Relaxed structures from a DFT study of these cases:
- N on O's site near the interface of amorphous HfO2 on amorphous InGa3Zn2O8
- N on O's site with added H near the interface of amorphous HfO2 on amorphous InGa3Zn2O8

They can include metastable forms and reference structures, such as a clean host or a free molecule. Learned potentials proposed many of the starting structures, and made any amorphous part.

A periodic cell (Ga30Hf40In10NO159Zn20, charge +1), relaxed in HSE06:
260
Lattice="11 0 0 0 11 0 0 0 25.96" pbc="T T T"
O 8.204 1.366 0.019
Ga 0.844 4.886 0.221
O 0.597 1.324 0.391
Ga 1.826 9.38 0.54
O 4.273 0.025 0.667
O 0.664 7.99 0.679
O 4.484 5.791 0.803
O 10.186 5.87 0.946
Zn 4.745 1.934 0.957
O 3.444 8.493 0.98
In 9.75 2.425 1.116
O 7.75 9.81 1.295
Zn 7.26 0.746 1.627
O 1.751 5.573 1.737
O 7.257 6.008 1.708
Zn 6.978 7.99 1.727
In 9.848 9.909 1.67
O 1.009 10.377 1.94
Ga 1.399 1.33 2.12
Zn 5.646 4.67 2.062
Ga 4.458 9.8 2.091
O 3.135 2.064 2.159
O 6.102 2.714 2.16
Ga 0.381 6.946 2.292
O 0.541 3.033 2.367
O 9.374 0.776 2.535
O 8.833 3.684 2.517
Ga 8.938 5.532 2.522
O 9.633 7.982 2.475
Zn 2.617 3.893 2.632
In 3.373 6.815 2.573
O 5.832 0.058 2.903
O 5.187 8.111 2.926
O 1.656 7.981 3.213
O 4.17 4.944 3.4
O 3.34 10.267 3.487
Zn 7.467 2.848 3.566
O 10.616 5.742 3.561
Zn 4.122 1.105 3.656
Ga 1.511 9.792 3.744
Ga 0.19 4.04 3.899
O 1.21 0.836 4.071
O 8.206 6.151 4.224
Ga 6.839 10.65 4.367
In 9.292 7.94 4.527
O 7.306 8.903 4.54
O 10.673 9.672 4.49
In 10.12 0.828 4.591
O 1.914 3.978 4.601
Ga 5.715 7.919 4.686
O 3.111 6.734 4.941
O 8.039 0.961 4.951
O 10.228 2.981 5.052
O 6.695 3.599 5.092
Ga 3.386 4.948 5.186
O 3.857 2.021 5.266
Ga 7.304 5.229 5.5
O 5.877 6.383 5.605
O 5.868 0.115 5.852
In 1.981 1.565 5.916
O 2.056 9.605 6.048
Zn 5.175 3.02 6.181
O 4.671 8.556 6.239
Ga 2.86 7.889 6.254
O 9.78 7.904 6.508
O 10.802 0.464 6.643
Zn 10.95 9.469 6.622
Ga 7.345 0.989 6.736
Ga 10.43 3.443 6.823
O 4.087 4.541 6.859
Ga 4.665 10.288 6.944
N 2.726 10.619 6.914
O 1.122 2.835 7.276
O 7.914 5.221 7.259
O 10.516 5.194 7.284
Zn 5.681 7.067 7.379
O 6.334 2.272 7.549
O 9.126 2.404 7.654
Ga 9.115 6.627 7.652
O 2.02 7.399 7.775
O 8.272 10.768 7.796
Ga 9.852 0.705 8.234
O 7.376 7.652 8.186
Zn 0.893 5.872 8.338
O 5.69 10.417 8.451
O 0.318 9.747 8.642
In 7.667 3.595 8.673
Ga 2.107 10.261 8.749
Ga 4.168 4.631 8.803
Ga 7.371 9.412 8.825
O 4.523 6.641 8.873
Zn 1.743 2.633 9.009
O 3.761 2.814 9.117
Zn 5.469 1.464 9.157
O 10.161 6.872 9.258
O 5.987 4.618 9.536
Ga 2.831 7.364 9.499
O 3.397 9.172 9.538
O 2.369 5.419 9.625
O 1.942 0.727 9.819
Ga 10.669 8.67 10.017
O 9.884 0.982 10.066
O 7.149 2.026 10.085
O 8.881 9.317 10.114
In 6.279 6.627 10.181
O 6.351 8.851 10.423
O 8.82 4.144 10.458
O 1.308 7.794 10.61
Ga 9.51 5.845 10.719
Ga 4.76 9.846 10.679
O 4.807 0.656 10.757
O 1.144 3.071 10.769
Ga 8.276 0.911 11.019
Zn 0.518 0.422 11.092
In 3.292 1.954 11.159
O 8.09 6.853 11.152
Ga 1.836 4.742 11.443
Zn 7.22 3.444 11.566
O 3.545 3.971 11.675
O 10.948 5.253 11.685
Ga 7.885 8.811 11.654
O 0.07 9.582 11.83
O 5.051 6.636 11.854
In 10.258 3.105 12.03
O 7.633 10.673 12.207
O 4.433 9.295 12.372
O 8.348 2.073 12.505
Ga 4.717 5.019 12.531
Ga 1.105 8.004 12.488
O 10.997 1.265 12.786
O 2.083 6.284 12.82
O 2.779 0.905 12.873
O 6.222 4.096 12.988
Zn 5.653 8.021 13.18
O 1.286 3.696 13.321
O 7.553 8.231 13.341
O 10.551 7.355 13.371
Zn 10.382 10.419 13.442
Zn 3.409 10.191 13.618
O 9.708 4.151 13.824
Hf 0.235 5.484 13.871
Hf 7.404 0.781 14.091
Hf 1.566 1.912 14.087
O 2.063 8.576 14.061
O 4.285 5.212 14.371
Zn 8.895 7.456 14.494
O 5.721 2 14.727
Hf 3.158 6.893 14.705
O 8.926 10.664 14.711
O 4.902 7.906 14.964
O 0.53 10.776 15.047
Hf 5.726 3.991 15.054
O 8.465 2.105 15.343
O 6.114 10.588 15.261
O 1.649 5.64 15.363
O 3.027 2.398 15.487
O 3.28 10.552 15.51
O 7.321 5.023 15.608
O 10.074 5.911 15.615
O 0.397 2.178 15.739
Hf 9.128 4.056 15.819
Hf 9.942 0.825 16.094
Hf 4.598 0.939 16.116
O 7.956 7.863 16.137
Hf 1.556 9.428 16.146
Hf 6.161 8.826 16.408
O 2.692 7.647 16.593
O 10.987 8.077 16.703
O 5.403 3.949 17.046
Hf 1.823 2.958 17.139
O 10.949 4.082 17.069
Hf 0.667 6.167 17.069
O 10.11 10.355 17.487
O 5.956 1.199 17.607
O 5.484 7.173 17.556
O 8.439 4.252 17.742
Hf 9.128 8.465 17.729
Hf 6.839 5.594 17.806
O 3.5 1.848 17.876
O 9.532 1.81 17.879
O 4.931 9.709 17.882
O 7.479 9.66 17.881
O 2.168 10.041 17.89
O 2.167 4.798 18.003
Hf 3.676 8.069 18.422
O 1.059 1.737 18.544
O 8.237 6.821 18.687
Hf 5.275 2.816 18.798
Hf 10.051 3.622 18.91
O 10.751 5.736 18.916
O 1.655 7.491 18.988
Hf 10.078 0.394 19.238
Hf 6.397 10.908 19.182
Hf 2.68 0.464 19.298
O 6.092 4.734 19.441
O 10.127 8.404 19.537
O 3.829 6.422 19.649
O 6.904 2.087 19.82
Hf 1.776 5.599 19.902
O 4.629 0.914 19.979
O 3.28 9.394 20.088
O 8.348 10.786 20.081
O 0.79 10.757 20.153
O 0.741 3.869 20.32
O 8.883 4.502 20.322
O 4.188 3.421 20.431
Hf 9.453 6.488 20.443
O 9.893 2.043 20.451
Hf 0.959 8.748 20.492
O 6.128 9.718 20.884
O 2.376 1.556 21.128
Hf 4.724 5.314 21.158
Hf 7.567 3.27 21.289
O 0.392 6.769 21.269
O 8.059 7.668 21.342
Hf 0.583 2.258 21.512
O 2.649 5.583 21.732
Hf 8.08 9.619 21.757
Hf 4.375 9.035 21.869
O 10.254 9.495 21.878
Hf 4.212 1.989 21.983
O 6.611 4.913 22
O 5.264 7.163 22.011
O 2.279 8.42 22.125
O 6.214 2.153 22.547
O 4.275 10.957 22.54
O 9.099 5.726 22.575
O 8.685 2.77 22.928
O 4.209 3.954 22.889
Hf 7.191 6.689 22.962
Hf 1.617 6.757 23.048
O 0.504 3.442 23.124
O 0.431 0.935 23.24
O 7.039 8.757 23.395
O 8.656 10.699 23.475
Hf 10.658 10.148 23.684
Hf 9.699 4.299 23.823
O 0.302 8.202 23.894
O 3.172 1.713 24.03
O 4.2 8.909 24.028
Hf 7.099 2.227 24.42
O 3.071 6.329 24.409
O 0.286 5.781 24.511
O 5.753 5.967 24.508
Hf 3.94 10.857 24.56
O 6.131 0.3 24.746
Hf 1.279 2.175 24.681
Hf 4.12 4.475 24.749
O 8.353 6.894 24.79
O 8.029 4.008 24.995
O 1.942 10.338 24.966
Hf 7.48 9.848 25.068
O 5.424 3.023 25.383
Hf 4.547 7.438 25.387
Hf 10.205 7.364 25.352
O 10.675 3.506 25.542
O 2.317 3.831 25.515
O 9.655 9.46 25.488
Zn 7.263 5.567 25.792
O 6.164 8.443 25.945

A periodic cell (Ga30Hf40In10NO159Zn20, net moment 1 μB), relaxed in HSE06:
260
Lattice="11 0 0 0 11 0 0 0 25.96" pbc="T T T"
O 6.254 8.417 0.022
Ga 0.861 4.86 0.171
O 0.635 1.348 0.392
Ga 1.803 9.383 0.572
O 4.506 5.76 0.741
O 4.293 10.994 0.665
O 10.277 5.866 0.934
O 0.458 8.14 0.865
O 3.429 8.468 0.923
Zn 4.777 1.898 0.984
In 9.764 2.442 1.105
O 7.737 9.968 1.288
Zn 7.308 0.851 1.686
O 1.822 5.537 1.655
O 7.184 5.862 1.706
Zn 7.08 7.982 1.778
In 9.805 9.806 1.83
O 1.065 10.397 1.968
Ga 1.415 1.304 2.138
O 6.23 2.627 2.142
Zn 5.7 4.585 2.075
Ga 4.493 9.782 2.096
O 3.16 2.038 2.168
Ga 0.515 6.799 2.261
O 0.598 3.039 2.385
O 9.014 7.793 2.36
O 9.363 0.856 2.478
O 8.932 3.747 2.55
Ga 8.899 5.637 2.528
In 3.465 6.768 2.474
Zn 2.611 3.849 2.692
O 5.212 8.084 2.871
O 5.792 0.051 2.96
O 1.725 7.875 3.151
O 4.216 4.9 3.365
O 10.602 5.814 3.541
O 3.358 10.198 3.491
Zn 7.574 2.885 3.604
Zn 4.087 1.039 3.692
Ga 1.529 9.68 3.754
Ga 0.134 4.076 3.872
O 10.334 9.638 3.985
O 1.178 0.785 4.091
O 8.204 6.058 4.301
Ga 6.762 10.65 4.445
In 10.093 0.788 4.517
In 9.07 7.96 4.5
O 1.868 4.246 4.567
Ga 5.473 7.879 4.71
O 7.113 8.887 4.67
O 8.031 0.957 4.935
O 3.442 6.854 4.883
O 10.23 2.971 5.029
O 6.655 3.566 5.099
O 3.721 2.093 5.197
Ga 3.44 5.013 5.157
Ga 7.24 5.2 5.556
O 1.651 9.316 5.624
O 5.902 6.427 5.702
O 5.867 0.234 5.939
In 1.935 1.398 5.965
Ga 2.76 7.983 6.127
Zn 5.109 2.938 6.162
O 4.581 8.659 6.313
O 9.729 7.912 6.46
O 10.761 0.335 6.564
Ga 7.434 1.096 6.748
Zn 0.01 9.345 6.685
Ga 10.413 3.419 6.796
O 4.074 4.534 6.84
Ga 4.736 10.358 7.06
O 1.037 2.703 7.304
O 7.931 5.193 7.287
O 10.518 5.165 7.276
N 2.952 10.99 7.274
Zn 5.647 7.198 7.412
O 6.312 2.307 7.573
O 9.073 2.338 7.578
Ga 9.109 6.625 7.623
O 2.039 7.413 7.713
O 8.272 10.768 7.796
Ga 9.882 0.647 8.195
O 7.389 7.647 8.221
Zn 0.911 5.886 8.273
O 5.748 10.38 8.576
In 7.669 3.602 8.683
O 0.368 9.786 8.672
Ga 4.188 4.652 8.773
Ga 7.418 9.411 8.847
O 4.531 6.651 8.893
Ga 2.158 10.318 8.871
Zn 1.743 2.646 9.02
O 3.748 2.85 9.136
Zn 5.476 1.498 9.175
O 10.177 6.887 9.22
Ga 2.833 7.379 9.454
O 5.99 4.626 9.561
O 2.358 5.448 9.595
O 3.411 9.168 9.607
O 1.939 0.766 9.95
O 9.89 0.989 10.029
Ga 10.696 8.674 10.019
O 7.162 2.047 10.098
O 8.92 9.318 10.127
In 6.301 6.632 10.193
O 8.847 4.152 10.448
O 6.398 8.828 10.472
O 1.311 7.803 10.604
Ga 9.536 5.858 10.685
Ga 4.828 9.865 10.678
O 4.812 0.685 10.763
O 1.111 3.135 10.763
Ga 8.298 0.93 11.013
Zn 0.473 0.437 11.123
In 3.303 1.984 11.187
O 8.124 6.85 11.166
Ga 1.832 4.795 11.406
Zn 7.238 3.467 11.572
O 3.526 4.007 11.684
O 10.959 5.31 11.694
Ga 7.926 8.807 11.671
O 0.081 9.593 11.848
O 5.08 6.656 11.878
In 10.277 3.137 12.04
O 7.675 10.685 12.207
O 4.511 9.358 12.395
O 8.369 2.093 12.501
Ga 4.715 5.039 12.533
Ga 1.127 8.025 12.49
O -0.001 1.284 12.816
O 2.099 6.31 12.82
O 2.82 0.949 12.918
O 6.213 4.098 12.985
Zn 5.687 8.044 13.193
O 1.278 3.716 13.338
O 10.586 7.397 13.407
O 7.591 8.241 13.361
Zn 10.393 10.413 13.465
Zn 3.442 10.219 13.626
O 9.708 4.188 13.819
Hf 0.248 5.513 13.873
Hf 7.418 0.791 14.091
Hf 1.573 1.938 14.101
O 2.101 8.606 14.054
O 4.292 5.23 14.377
Zn 8.918 7.467 14.523
O 5.736 2.014 14.727
Hf 3.176 6.918 14.708
O 8.931 10.675 14.724
O 4.921 7.924 14.974
Hf 5.73 4.005 15.055
O 0.535 10.782 15.061
O 8.479 2.122 15.337
O 6.129 10.605 15.273
O 1.659 5.675 15.366
O 3.038 2.431 15.501
O 3.298 10.571 15.525
O 7.324 5.039 15.603
O 10.078 5.934 15.62
O 0.413 2.182 15.759
Hf 9.134 4.077 15.815
Hf 9.949 0.839 16.104
Hf 4.607 0.966 16.119
O 7.963 7.887 16.154
Hf 1.575 9.446 16.157
Hf 6.168 8.845 16.429
O 2.71 7.67 16.6
O -0.001 8.097 16.716
O 5.41 3.944 17.045
O 10.958 4.103 17.062
Hf 0.677 6.187 17.079
Hf 1.832 2.976 17.153
O 10.105 10.373 17.497
O 5.95 1.197 17.617
O 5.491 7.173 17.56
O 8.447 4.265 17.729
Hf 9.135 8.482 17.746
Hf 6.849 5.602 17.815
O 9.535 1.827 17.88
O 3.501 1.863 17.888
O 4.939 9.7 17.911
O 7.485 9.675 17.905
O 2.157 10.079 17.897
O 2.174 4.818 18.009
Hf 3.688 8.068 18.437
O 1.057 1.76 18.557
O 8.243 6.833 18.686
Hf 5.277 2.822 18.808
Hf 10.062 3.639 18.909
O 10.759 5.753 18.918
O 1.665 7.504 18.994
Hf 10.08 0.412 19.247
Hf 6.409 10.925 19.212
Hf 2.678 0.486 19.316
O 6.098 4.736 19.44
O 10.137 8.422 19.548
O 3.837 6.428 19.663
O 6.914 2.083 19.805
Hf 1.782 5.614 19.919
O 4.629 0.925 19.985
O 3.273 9.407 20.09
O 8.365 10.796 20.107
O 0.781 10.774 20.174
O 0.741 3.886 20.322
O 8.874 4.517 20.29
O 9.886 2.066 20.449
O 4.195 3.434 20.441
Hf 9.461 6.5 20.45
Hf 0.967 8.761 20.511
O 6.141 9.746 20.922
O 2.372 1.587 21.131
Hf 4.732 5.322 21.184
Hf 7.578 3.277 21.277
O 0.409 6.786 21.274
O 8.058 7.687 21.327
Hf 0.571 2.273 21.524
O 2.658 5.595 21.746
Hf 8.099 9.632 21.798
Hf 4.376 9.051 21.87
O 10.267 9.465 21.931
Hf 4.211 2.006 22.004
O 6.626 4.921 21.992
O 5.282 7.184 22.008
O 2.284 8.439 22.14
O 6.22 2.158 22.514
O 9.124 5.735 22.508
O 4.247 10.966 22.533
O 8.694 2.807 22.908
O 4.231 3.972 22.904
Hf 7.223 6.694 22.954
O 0.487 3.458 23.122
Hf 1.634 6.773 23.073
O 0.431 0.933 23.238
O 7.14 8.737 23.458
O 8.666 10.751 23.479
Hf 10.659 10.151 23.732
Hf 9.68 4.346 23.829
O 3.172 1.713 24.023
O 0.355 8.217 23.98
O 4.258 8.926 24.021
Hf 7.104 2.231 24.409
O 3.095 6.363 24.413
O 0.298 5.796 24.497
O 5.778 5.983 24.473
Hf 3.934 10.864 24.567
O 6.095 0.33 24.712
Hf 1.277 2.175 24.672
Hf 4.138 4.496 24.78
O 8.428 6.726 24.757
O 8.023 3.994 24.986
O 1.936 10.318 24.978
Hf 7.497 9.937 25.125
O 5.425 3.028 25.407
Hf 10.19 7.369 25.387
Hf 4.614 7.465 25.372
O 10.67 3.504 25.522
O 2.324 3.83 25.466
O 9.604 9.432 25.479
Zn 7.226 5.53 25.796
O 8.227 1.367 25.898

A periodic cell (Ga30Hf40In10NO159Zn20, charge -1), relaxed in HSE06:
260
Lattice="11 0 0 0 11 0 0 0 25.96" pbc="T T T"
O 6.271 8.376 0.005
Ga 0.835 4.851 0.181
O 0.591 1.311 0.356
Ga 1.788 9.342 0.589
O 4.304 10.975 0.642
O 4.475 5.743 0.74
O 0.508 8.044 0.807
O 10.251 5.84 0.939
O 3.43 8.456 0.93
Zn 4.762 1.884 0.979
In 9.719 2.426 1.092
O 7.689 9.966 1.292
Zn 7.268 0.853 1.691
O 1.788 5.493 1.683
O 7.144 5.828 1.716
Zn 7.064 7.961 1.776
In 9.744 9.823 1.835
O 0.967 10.37 1.942
Ga 1.365 1.262 2.121
O 3.103 2.006 2.103
Ga 4.463 9.757 2.086
O 6.241 2.582 2.156
Zn 5.696 4.531 2.161
Ga 0.489 6.775 2.264
O 9.005 7.777 2.329
O 0.525 2.977 2.358
O 9.3 0.871 2.498
Ga 8.859 5.65 2.54
In 3.435 6.711 2.541
O 8.94 3.757 2.571
Zn 2.537 3.793 2.672
O 5.201 8.045 2.857
O 5.743 0.024 2.957
O 1.691 7.894 3.109
O 4.156 4.797 3.35
O 3.265 10.241 3.389
Zn 4.043 1.039 3.643
O 10.562 5.806 3.557
Zn 7.635 2.843 3.661
Ga 1.464 9.686 3.749
Ga 0.017 4.018 3.838
O 10.272 9.644 3.951
O 1.155 0.766 4.128
O 8.124 6.115 4.295
Ga 6.758 10.698 4.427
O 1.748 4.069 4.546
In 9.103 7.952 4.512
In 10.072 0.77 4.559
O 7.174 8.945 4.618
Ga 5.577 7.934 4.67
O 3.193 6.628 4.835
O 7.996 1.016 4.947
O 10.097 2.956 5.028
O 6.586 3.68 4.991
O 3.702 2.167 5.1
Ga 3.301 4.838 5.15
Ga 7.175 5.27 5.591
O 1.534 9.258 5.576
O 5.895 6.565 5.808
O 4.337 8.743 5.827
O 5.843 0.262 5.906
In 2.021 1.347 6.018
Zn 5.139 2.963 6.043
Ga 2.644 7.892 5.985
O 9.707 7.872 6.492
O 10.621 0.242 6.583
Ga 7.38 1.087 6.787
Ga 10.329 3.382 6.798
O 4.029 4.477 6.817
Zn 0.015 9.296 6.77
Ga 4.649 10.239 6.848
O 7.983 5.04 7.239
O 0.913 2.562 7.321
O 10.556 5.122 7.265
N 3.229 0.281 7.456
Zn 5.654 7.496 7.465
O 6.181 2.271 7.562
O 8.969 2.302 7.582
Ga 9.142 6.509 7.635
O 2.034 7.419 7.668
O 8.158 10.799 7.92
O 5.787 9.393 7.994
Ga 9.824 0.65 8.212
Zn 0.914 5.898 8.288
O 7.54 7.407 8.352
Zn 4.61 1.47 8.471
In 7.527 3.542 8.73
Ga 4.143 4.758 8.724
O 0.491 9.835 8.69
Ga 7.503 9.246 8.782
O 4.521 6.708 8.861
Ga 2.281 10.472 8.869
Zn 1.586 2.666 9.065
O 3.566 2.998 9.139
O 10.249 6.854 9.215
Ga 2.832 7.438 9.408
O 5.907 4.656 9.542
O 2.364 5.508 9.602
O 3.403 9.205 9.657
O 1.962 0.859 10.046
O 9.88 0.994 10.041
Ga 10.779 8.691 9.993
O 9.001 9.27 10.095
O 4.821 0.623 10.229
O 7.096 2.11 10.189
In 6.337 6.632 10.152
O 6.456 8.899 10.423
O 8.814 4.196 10.473
O 1.34 7.825 10.615
O 0.928 3.278 10.729
Ga 9.533 5.888 10.683
Ga 4.861 9.858 10.653
Ga 8.253 0.977 10.979
Zn 0.471 0.478 11.142
In 3.537 1.987 11.099
O 8.126 6.875 11.211
Ga 1.804 4.836 11.389
Zn 7.252 3.476 11.627
Ga 7.97 8.834 11.643
O 3.501 4.012 11.69
O 10.956 5.445 11.739
O 5.111 6.708 11.857
O 0.126 9.637 11.854
In 10.266 3.157 12.051
O 7.712 10.71 12.191
O 4.67 9.539 12.417
O 8.424 2.087 12.537
Ga 4.712 5.08 12.485
Ga 1.162 8.078 12.489
O 2.122 6.373 12.825
O 3.051 1.086 12.894
O 0.144 1.331 12.882
O 6.159 4.088 12.998
Zn 5.725 8.086 13.18
O 1.317 3.827 13.324
O 7.62 8.316 13.35
O 10.646 7.506 13.495
Zn 10.443 10.435 13.468
Zn 3.488 10.274 13.634
O 9.72 4.226 13.805
Hf 0.239 5.583 13.866
Hf 1.76 2.088 14.031
O 2.19 8.672 14.025
Hf 7.489 0.796 14.082
O 4.272 5.276 14.331
Zn 8.958 7.599 14.513
O 5.837 2.011 14.737
Hf 3.192 6.948 14.687
O 8.961 10.675 14.737
O 4.945 7.953 14.954
Hf 5.614 3.983 15.066
O 0.467 10.618 15.114
O 8.602 2.124 15.327
O 6.153 10.603 15.297
O 1.662 5.722 15.352
O 3.24 2.606 15.465
O 3.272 10.678 15.517
O 7.239 5.007 15.602
O 10.062 5.95 15.628
O 0.663 2.038 15.74
Hf 9.076 4.117 15.773
Hf 10.039 0.83 16.096
Hf 4.678 0.973 16.114
O 7.982 7.904 16.143
Hf 1.615 9.425 16.167
Hf 6.181 8.836 16.434
O 2.763 7.679 16.598
O 0.026 8.081 16.753
O 10.96 4.038 16.984
Hf 1.902 2.97 17.139
O 5.398 3.929 17.083
Hf 0.655 6.155 17.06
O 10.067 10.364 17.515
O 5.985 1.179 17.638
O 5.503 7.151 17.557
O 8.453 4.249 17.708
Hf 6.834 5.565 17.823
Hf 9.146 8.466 17.75
O 3.528 1.826 17.859
O 9.588 1.804 17.88
O 7.476 9.634 17.942
O 4.942 9.681 17.918
O 2.168 10.076 17.907
O 2.162 4.816 17.995
Hf 3.699 8.049 18.446
O 1.107 1.795 18.572
O 8.242 6.806 18.675
Hf 5.286 2.795 18.832
Hf 10.086 3.613 18.872
O 10.758 5.723 18.891
O 1.677 7.497 19.006
Hf 6.406 10.894 19.23
Hf 10.063 0.387 19.263
Hf 2.672 0.487 19.312
O 6.113 4.7 19.465
O 10.135 8.401 19.557
O 3.843 6.392 19.659
O 6.921 2.057 19.822
Hf 1.781 5.606 19.914
O 4.623 0.913 19.987
O 3.277 9.383 20.102
O 8.357 10.778 20.124
O 0.78 10.755 20.155
O 0.736 3.886 20.323
O 8.879 4.484 20.254
O 9.887 2.054 20.448
O 4.18 3.417 20.444
Hf 9.454 6.47 20.435
Hf 0.968 8.747 20.514
O 6.139 9.73 20.952
O 2.358 1.578 21.142
Hf 4.719 5.299 21.201
Hf 7.586 3.273 21.273
O 0.404 6.766 21.262
O 8.058 7.665 21.323
Hf 0.56 2.282 21.529
O 2.649 5.586 21.745
Hf 8.108 9.606 21.811
Hf 4.366 9.034 21.881
O 10.269 9.473 21.931
Hf 4.193 1.992 22.02
O 6.614 4.898 22.003
O 5.28 7.166 22.006
O 2.269 8.426 22.153
O 6.204 2.146 22.504
O 9.113 5.696 22.464
O 4.218 10.951 22.534
O 8.671 2.81 22.922
O 4.212 3.958 22.915
Hf 7.219 6.667 22.95
O 0.448 3.459 23.128
Hf 1.615 6.754 23.077
O 0.425 0.922 23.234
O 7.184 8.697 23.48
O 8.667 10.735 23.491
Hf 10.657 10.14 23.746
Hf 9.635 4.365 23.863
O 3.145 1.694 24.031
O 0.304 8.189 23.956
O 4.265 8.906 24.025
Hf 7.082 2.202 24.397
O 3.084 6.357 24.406
O 0.287 5.781 24.502
O 5.765 5.96 24.474
Hf 3.901 10.839 24.569
O 6.074 0.308 24.678
Hf 1.246 2.179 24.669
O 8.451 6.577 24.729
Hf 4.12 4.486 24.8
O 8.003 3.935 25.035
O 1.916 10.265 24.98
Hf 7.481 9.941 25.135
O 5.405 3.005 25.404
Hf 10.169 7.35 25.392
Hf 4.602 7.443 25.396
O 10.647 3.494 25.528
O 2.3 3.826 25.467
O 9.587 9.401 25.502
Zn 7.179 5.478 25.811
O 8.206 1.307 25.878
